Relaxed surfaces of Li3MgPt2 (Pmm2)

Miller indices refer to the conventional cell with roughly a = 2.8 Å, b = 3.9 Å, c = 8.0 Å. A slab's termination, or an adsorbate's site, needn't be the most stable one. Unless it was free, the lattice is the bulk crystal's, which may come from another functional.

A (001) slab (6 Li, 2 Mg and 4 Pt atoms), relaxed in r2SCAN+rVV10 with the first 4 atoms held:
12
Lattice="2.8157 0 0 0 3.856 0 0 0 28.7834" pbc="T T F"
Pt 1.408 1.928 12.44
Li 0 0 13.732
Li 1.408 1.928 15.051
Pt 0 0 16.432
Li 1.408 1.928 7.141
Pt 0 0 8.539
Mg 1.408 1.928 9.768
Li 0 0 11.313
Mg 1.408 1.928 17.665
Li 0 0 19.203
Pt 1.408 1.928 20.332
Li 0 0 21.611

A (110) slab (15 Li, 5 Mg and 10 Pt atoms), relaxed in r2SCAN+rVV10:
30
Lattice="4.7746 0 0 0 7.8912 0 0 0 23.4159" pbc="T T F"
Li 2.849 7.174 6.229
Li 0.062 3.022 6.949
Mg 0.495 5.778 6.907
Li 2.564 1.805 7.191
Pt 0.14 0.478 7.336
Pt 2.855 4.756 7.408
Mg 3.768 6.721 9.167
Li 1.395 0.314 9.437
Li 1.463 2.839 9.401
Pt 3.75 1.507 9.509
Pt 1.385 5.474 9.516
Li 3.859 4.074 9.56
Li 4.568 0.369 11.708
Pt 2.18 1.574 11.708
Li 4.568 2.793 11.708
Li 2.18 4.165 11.708
Pt 4.568 5.602 11.708
Mg 2.18 6.796 11.708
Pt 0.61 1.507 13.907
Li 0.502 4.074 13.855
Pt 2.976 5.474 13.899
Li 2.966 0.314 13.979
Li 2.898 2.839 14.015
Mg 0.593 6.721 14.248
Pt 1.506 4.756 16.008
Pt 4.221 0.478 16.079
Li 1.797 1.805 16.225
Li 4.299 3.022 16.467
Mg 3.866 5.778 16.509
Li 1.511 7.174 17.187

A (011) slab (12 Li, 4 Mg and 8 Pt atoms), relaxed in r2SCAN+rVV10 with the first 8 atoms held:
24
Lattice="2.8157 0 0 0 8.7829 0 0 0 27.1271" pbc="T T F"
Pt 1.408 3.233 11.796
Pt 0 7.582 11.816
Li 1.408 0.887 12.942
Li 0 5.081 13.038
Li 0 2.918 14.095
Mg 1.408 7.322 14.089
Pt 0 0.492 15.281
Pt 1.408 4.926 15.26
Mg 1.408 3.974 7.196
Li 0 8.386 7.203
Pt 1.408 1.543 8.321
Pt 0 5.889 8.369
Li 1.408 7.995 9.489
Li 0 3.393 9.574
Li 0 1.224 10.591
Mg 1.408 5.632 10.613
Li 1.408 2.576 16.436
Li 0 6.772 16.519
Mg 1.408 0.208 17.54
Li 0 4.598 17.55
Pt 0 2.181 18.683
Pt 1.408 6.629 18.733
Li 1.408 4.111 19.835
Li 0 8.475 19.966

A (121) slab (21 Li, 7 Mg and 14 Pt atoms), relaxed in r2SCAN+rVV10 with the first 14 atoms held:
42
Lattice="6.825 0 0 2.3233 8.0499 0 0 0 24.763" pbc="T T F"
Pt 4.357 3.746 10.815
Pt 8.931 7.726 10.806
Li 6.608 2.235 11.322
Li 4.357 6.475 11.365
Li 2.034 0.785 11.841
Mg 6.608 4.796 11.838
Pt 2.034 3.432 12.375
Pt 6.608 7.412 12.365
Li 4.285 1.921 12.881
Li 2.034 6.161 12.925
Li 6.536 0.471 13.4
Mg 4.285 4.482 13.398
Pt 6.536 3.118 13.934
Pt 4.285 7.097 13.925
Mg 6.969 5.587 7.038
Li 2.149 1.579 7.101
Pt 4.185 0.065 7.854
Li 4.508 2.801 7.946
Pt 2.204 4.278 7.92
Li 2.202 7.058 8.089
Mg 4.485 5.482 8.586
Li 6.554 1.413 8.777
Pt 6.653 4.06 9.242
Pt 1.971 0.007 9.292
Li 2.124 2.529 9.773
Li 6.705 6.73 9.832
Li 4.32 1.075 10.269
Mg 2.146 5.136 10.316
Li 1.989 1.613 14.421
Li 6.541 5.829 14.466
Li 4.222 0.164 14.966
Mg 1.91 4.192 14.96
Pt 4.276 2.779 15.491
Pt 2.119 6.75 15.455
Li 6.577 1.228 15.986
Li 4.342 5.442 16.042
Li 4.294 7.891 16.627
Pt 1.975 2.492 16.835
Mg 6.394 3.776 16.773
Pt 6.722 6.432 16.84
Li 4.202 1.191 17.666
Li 1.974 5.138 17.746

A (221) slab (30 Li, 10 Mg and 20 Pt atoms), relaxed in r2SCAN+rVV10 with the first 22 atoms held:
60
Lattice="4.7746 0 0 1.6605 15.9453 0 0 0 25.3855" pbc="T T F"
Pt 1.454 12.214 10.733
Mg 3.841 13.433 10.909
Li 6.228 14.969 11.13
Pt 2.18 0.128 11.289
Li 4.568 1.407 11.473
Li 2.18 2.713 11.661
Pt 4.568 4.08 11.858
Mg 2.18 5.298 12.034
Li 4.568 6.835 12.255
Pt 2.18 7.939 12.414
Li 4.568 9.218 12.599
Li 2.18 10.523 12.787
Pt 4.568 11.89 12.984
Mg 2.18 13.109 13.159
Li 4.568 14.645 13.381
Pt 2.18 15.749 13.54
Li 2.907 1.083 13.724
Li 0.52 2.388 13.912
Pt 2.907 3.755 14.109
Mg 0.52 4.974 14.285
Li 2.907 6.51 14.506
Pt 5.294 7.615 14.665
Li 0.462 3.008 7.054
Mg 0.701 5.799 7.261
Li 3.04 7.297 7.404
Pt 3.079 4.65 7.516
Li 5.403 11.027 8.016
Pt 5.299 8.364 8.137
Li 2.999 9.778 8.129
Mg 5.541 13.72 8.458
Pt 3.132 12.463 8.641
Li 3.136 15.21 8.563
Pt 3.796 0.369 9.192
Li 1.449 1.676 9.307
Li 3.792 2.983 9.376
Pt 1.393 4.341 9.595
Mg 3.86 5.645 9.726
Li 1.456 7.084 9.993
Pt 3.738 8.258 10.256
Li 1.4 9.528 10.359
Li 3.863 10.846 10.525
Li 2.882 8.903 14.867
Li 5.256 10.204 15.056
Pt 2.939 11.564 15.232
Mg 5.266 12.819 15.472
Li 2.935 14.26 15.637
Pt 5.45 15.462 15.726
Li 1.366 0.747 15.971
Li 3.644 2.027 16.07
Pt 1.213 3.387 16.21
Pt 3.73 7.19 16.72
Mg 3.604 4.515 16.808
Li 1.254 5.977 16.965
Li 1.311 8.523 17.152
Pt 1.304 11.21 17.315
Li 3.707 9.688 17.479
Pt 3.885 14.957 17.775
Mg 3.69 12.331 17.91
Li 6.152 13.85 18.103
Li 4.672 0.59 18.195

A (101) slab (15 Li, 5 Mg and 10 Pt atoms), relaxed in r2SCAN+rVV10 with the first 10 atoms held:
30
Lattice="3.856 0 0 0 8.3785 0 0 0 26.7753" pbc="T T F"
Li 1.928 1.141 11.586
Li 0 5.537 11.659
Mg 1.928 3.602 12.464
Li 0 7.804 12.469
Pt 0 1.969 13.376
Pt 1.928 6.114 13.36
Li 1.928 0.195 14.238
Li 0 4.591 14.311
Mg 1.928 2.656 15.116
Li 0 6.858 15.121
Li 0 8.163 6.686
Mg 1.928 5.365 6.933
Li 1.928 2.026 8.198
Pt 0 3.911 8.156
Pt 1.928 7.713 8.273
Li 0 6.34 8.99
Li 0 0.439 9.682
Mg 1.928 4.509 9.768
Pt 0 2.922 10.733
Pt 1.928 7.018 10.825
Pt 1.928 5.209 15.888
Pt 0 1.051 16.002
Li 1.928 7.68 16.844
Li 0 3.534 16.954
Li 0 5.902 17.748
Mg 1.928 1.724 18.266
Pt 1.928 4.34 18.368
Pt 0 8.325 18.398
Li 1.928 6.839 19.595
Li 0 3.803 19.927

A (103) slab (18 Li, 6 Mg and 12 Pt atoms), relaxed in r2SCAN+rVV10 with the first 12 atoms held:
36
Lattice="3.856 0 0 0 11.5596 0 0 0 24.1038" pbc="T T F"
Pt 1.928 3.06 11.032
Li 0 4.971 11.015
Li 1.928 6.9 11.017
Mg 1.928 10.741 11.004
Pt 0 8.872 11.065
Li 0 1.27 11.177
Li 0 2.913 12.937
Li 1.928 4.842 12.939
Mg 1.928 8.683 12.926
Pt 1.928 1.003 12.954
Pt 0 6.814 12.988
Li 0 10.772 13.1
Mg 1.928 3.193 6.873
Li 1.928 11.213 6.957
Li 0 5.466 7.106
Li 0 8.72 7.086
Pt 0 1.476 7.384
Pt 1.928 7.082 7.554
Mg 1.928 1.277 9.116
Li 0 3.338 9.139
Pt 1.928 4.969 9.124
Li 1.928 9.02 9.067
Pt 0 10.911 9.106
Li 0 6.939 9.197
Li 1.928 2.785 14.796
Pt 1.928 10.637 14.843
Li 0 0.824 14.874
Pt 0 4.777 14.936
Mg 1.928 6.562 14.94
Li 0 8.748 14.913
Pt 0 2.676 16.531
Pt 1.928 8.587 16.5
Li 0 10.353 16.863
Li 1.928 1.061 17.046
Mg 1.928 4.411 16.963
Li 0 7.053 17.262

A (122) slab (21 Li, 7 Mg and 14 Pt atoms), relaxed in r2SCAN+rVV10 with the first 16 atoms held:
42
Lattice="6.825 0 0 -2.1785 8.5084 0 0 0 24.4904" pbc="T T F"
Pt 4.357 2.355 10.388
Li 6.608 0.776 10.609
Li -0.145 7.764 10.854
Pt 2.106 6.269 11.108
Li 4.357 4.937 11.429
Mg -0.217 3.2 11.586
Pt 2.034 1.76 11.863
Li 4.285 0.182 12.085
Li 4.357 7.169 12.329
Pt -0.217 5.674 12.584
Li 2.034 4.342 12.904
Mg 4.285 2.605 13.062
Pt -0.289 1.165 13.339
Li -0.217 8.095 13.56
Li 2.034 6.575 13.805
Pt 4.285 5.079 14.059
Mg 0.112 4.903 7.054
Li 4.394 2.043 7.497
Li 0.051 0.299 7.725
Pt 2.196 3.514 7.682
Li 2.249 6.126 8.299
Pt -0.231 7.235 8.331
Mg 4.483 4.513 8.573
Pt -0.211 2.927 8.89
Li 2.104 1.334 9.109
Li 2.096 8.326 9.444
Pt 4.345 6.899 9.693
Li -0.112 5.469 9.981
Mg 2.134 3.804 10.165
Li -0.302 3.697 14.328
Mg 1.868 2.071 14.625
Pt 4.186 0.562 14.817
Li 4.299 7.467 14.908
Li -0.171 5.93 15.219
Pt 2.207 4.547 15.546
Li 4.369 3.078 15.857
Pt -0.313 8.421 16.046
Mg 6.322 1.179 16.271
Pt 0.016 3.689 16.711
Li 1.86 7.074 16.685
Li 4.664 5.443 16.868
Li 2.018 2.205 17.472

A (221) slab (30 Li, 10 Mg and 20 Pt atoms), relaxed in r2SCAN+rVV10 with the first 22 atoms held:
60
Lattice="4.7746 0 0 1.6605 15.9453 0 0 0 25.3894" pbc="T T F"
Li 5.501 11.172 10.724
Pt 3.114 12.539 10.921
Mg 5.501 13.758 11.097
Li 3.114 15.294 11.318
Pt 3.841 0.453 11.477
Li 1.454 1.731 11.661
Li 3.841 3.037 11.85
Pt 1.454 4.404 12.047
Mg 3.841 5.623 12.222
Li 1.454 7.159 12.443
Pt 3.841 8.263 12.603
Li 1.454 9.542 12.787
Li 3.841 10.847 12.975
Pt 1.454 12.214 13.172
Mg 3.841 13.433 13.347
Li 6.228 14.969 13.569
Pt 2.18 0.128 13.728
Li 4.568 1.407 13.912
Li 2.18 2.713 14.1
Pt 4.568 4.08 14.297
Mg 2.18 5.298 14.473
Li 4.568 6.835 14.694
Li 0.214 1.787 7.184
Li 2.458 3.512 7.364
Mg 2.423 6.144 7.45
Li 4.743 7.62 7.588
Pt 4.805 4.846 7.69
Li 2.3 11.352 8.224
Pt 2.212 8.68 8.315
Li 4.675 10.104 8.31
Mg 2.41 14.05 8.609
Li 4.764 15.535 8.715
Pt 4.783 12.78 8.829
Pt 0.665 0.678 9.355
Li 3.06 1.966 9.511
Li 0.7 3.285 9.586
Pt 3.097 4.69 9.791
Mg 0.771 5.956 9.898
Li 3.133 7.403 10.18
Pt 5.409 8.575 10.432
Li 3.057 9.849 10.547
Pt 2.277 7.966 14.768
Li 4.648 9.227 15.032
Li 2.206 10.523 15.238
Pt 4.633 11.866 15.418
Mg 2.185 13.124 15.714
Li 4.619 14.566 15.793
Pt 2.306 15.726 15.82
Li 2.921 1.056 16.241
Pt 2.953 3.647 16.387
Pt 0.776 7.382 16.839
Mg 0.57 4.647 16.863
Li 3.103 8.74 17.221
Li 3.012 6.124 17.298
Li 0.485 1.802 17.506
Pt 3.031 11.449 17.502
Li 5.493 9.91 17.652
Pt 5.624 15.189 17.914
Mg 5.398 12.597 18.103
Li 3.176 14.527 18.278

A (120) slab (42 Li, 14 Mg and 28 Pt atoms), relaxed in r2SCAN+rVV10:
84
Lattice="7.8912 0 0 0 13.6501 0 0 0 25.4556" pbc="T T F"
Li 3.572 6.99 7.039
Li 5.047 13.463 7.003
Pt 0.753 7.441 7.433
Mg 6.817 5.539 7.544
Li 7.628 11.497 7.712
Li 2.54 2.712 7.789
Li 2.592 11.425 7.946
Li 1.727 5.17 8.003
Pt 4.386 4.766 8.16
Mg 6.346 8.911 8.225
Pt 5.137 11.313 8.235
Mg 5.503 2.404 8.449
Pt 0.114 3.241 8.682
Li 3.649 9.235 8.84
Pt 0.995 9.561 8.926
Li 7.828 0.505 9.245
Li 2.718 0.214 9.532
Pt 4.99 7.002 9.504
Pt 5.229 0.042 9.574
Li 2.253 7.132 9.589
Li 7.732 7.133 9.689
Mg 6.121 4.607 10.255
Mg 6.6 11.433 10.314
Pt 1.307 11.786 10.287
Li 3.475 4.787 10.442
Li 3.89 11.549 10.449
Pt 0.891 4.951 10.493
Li 2.267 2.565 10.924
Pt 4.976 2.405 11.142
Li 7.697 2.511 11.069
Pt 5.184 9.274 11.068
Li 7.882 9.271 11.216
Li 2.381 9.408 11.223
Pt 1.188 0.294 11.807
Mg 6.422 0.223 11.921
Mg 6.203 6.985 11.937
Li 3.797 0.208 11.965
Li 3.587 7.091 11.993
Pt 0.994 7.11 12.068
Li 2.223 4.791 12.728
Pt 4.939 4.791 12.728
Li 7.69 4.791 12.728
Li 0.181 11.616 12.728
Li 2.534 11.616 12.728
Pt 5.307 11.616 12.728
Pt 0.994 2.472 13.388
Li 3.587 2.492 13.462
Mg 6.203 2.598 13.519
Li 3.797 9.374 13.491
Mg 6.422 9.359 13.534
Pt 1.188 9.289 13.649
Li 2.381 0.175 14.233
Li 7.882 0.312 14.24
Pt 4.976 7.178 14.313
Pt 5.184 0.309 14.387
Li 7.697 7.071 14.387
Li 2.267 7.018 14.532
Pt 0.891 4.631 14.963
Li 3.475 4.796 15.014
Li 3.89 11.683 15.007
Mg 6.6 11.799 15.142
Mg 6.121 4.975 15.201
Pt 1.307 11.447 15.168
Li 7.732 2.449 15.767
Li 2.253 2.451 15.867
Li 2.718 9.368 15.923
Pt 5.229 9.541 15.882
Pt 4.99 2.581 15.951
Li 7.828 9.078 16.21
Pt 0.995 0.021 16.529
Li 3.649 0.348 16.616
Pt 0.114 6.342 16.773
Mg 5.503 7.179 17.007
Mg 6.346 0.672 17.231
Pt 5.137 11.92 17.221
Pt 4.386 4.817 17.296
Li 1.727 4.413 17.453
Li 2.592 11.808 17.509
Li 2.54 6.871 17.667
Li 7.628 11.736 17.744
Mg 6.817 4.043 17.911
Pt 0.753 2.141 18.022
Li 3.572 2.592 18.417
Li 5.047 9.77 18.453

A (112) slab (18 Li, 6 Mg and 12 Pt atoms), relaxed in r2SCAN+rVV10 with the first 14 atoms held:
36
Lattice="4.7746 0 0 -1.4536 9.1079 0 0 0 26.1179" pbc="T T F"
Pt 1.454 2.152 11.1
Pt 0.727 6.665 11.077
Mg 3.841 3.219 11.715
Li 3.114 7.785 11.722
Li 0.727 8.927 12.381
Li 1.454 4.563 12.49
Pt 3.841 5.53 13.047
Pt 4.568 1.016 13.071
Mg 2.18 2.083 13.685
Li 1.454 6.649 13.692
Li -0.934 7.792 14.351
Li -0.207 3.428 14.46
Pt 2.18 4.394 15.018
Pt 1.454 8.989 15.041
Pt -0.011 4.383 7.344
Li 3.464 0.42 7.537
Mg 2.401 5.432 7.492
Li -0.034 6.862 8.151
Li 0.949 2.189 8.307
Pt 3.171 3.253 9.165
Pt 2.283 7.63 9.171
Mg 0.84 4.422 9.742
Li -0.09 8.831 9.753
Li 3.803 0.94 10.319
Li 3.209 5.674 10.458
Li -0.212 5.525 15.647
Mg 0.424 0.94 15.887
Li 2.246 6.598 16.212
Li 2.869 2.191 16.374
Pt 0.633 3.443 16.893
Pt -0.089 7.793 16.887
Li 2.942 4.205 17.745
Mg 2.326 8.479 17.985
Li 0.399 5.786 18.406
Pt 4.055 1.868 18.45
Li 1.617 1.239 18.755

A (012) slab (15 Li, 5 Mg and 10 Pt atoms), relaxed in r2SCAN+rVV10 with the first 11 atoms held:
30
Lattice="2.8157 0 0 0 11.0338 0 0 0 27.8145" pbc="T T F"
Pt 1.408 8.637 11.782
Li 0 10.782 12.381
Mg 1.408 2.206 12.675
Pt 0 4.435 13.194
Li 1.408 6.77 13.607
Li 0 9.061 14.064
Pt 1.408 0.298 14.54
Li 0 2.444 15.139
Mg 1.408 4.901 15.433
Pt 0 7.13 15.951
Li 1.408 9.465 16.365
Mg 1.408 7.781 7.203
Pt 0 9.932 7.836
Li 1.408 1.196 7.976
Li 0 3.974 8.478
Pt 1.408 6.004 9.118
Li 0 8.135 9.653
Mg 1.408 10.577 9.975
Pt 0 1.803 10.312
Li 1.408 4.08 10.839
Li 0 6.362 11.321
Li 0 0.742 16.847
Pt 1.408 2.978 17.452
Li 0 5.185 17.898
Mg 1.408 7.592 18.141
Pt 0 9.79 18.605
Li 1.408 0.839 19.207
Li 0 3.622 19.686
Pt 1.408 5.873 19.99
Li 0 8.014 20.59
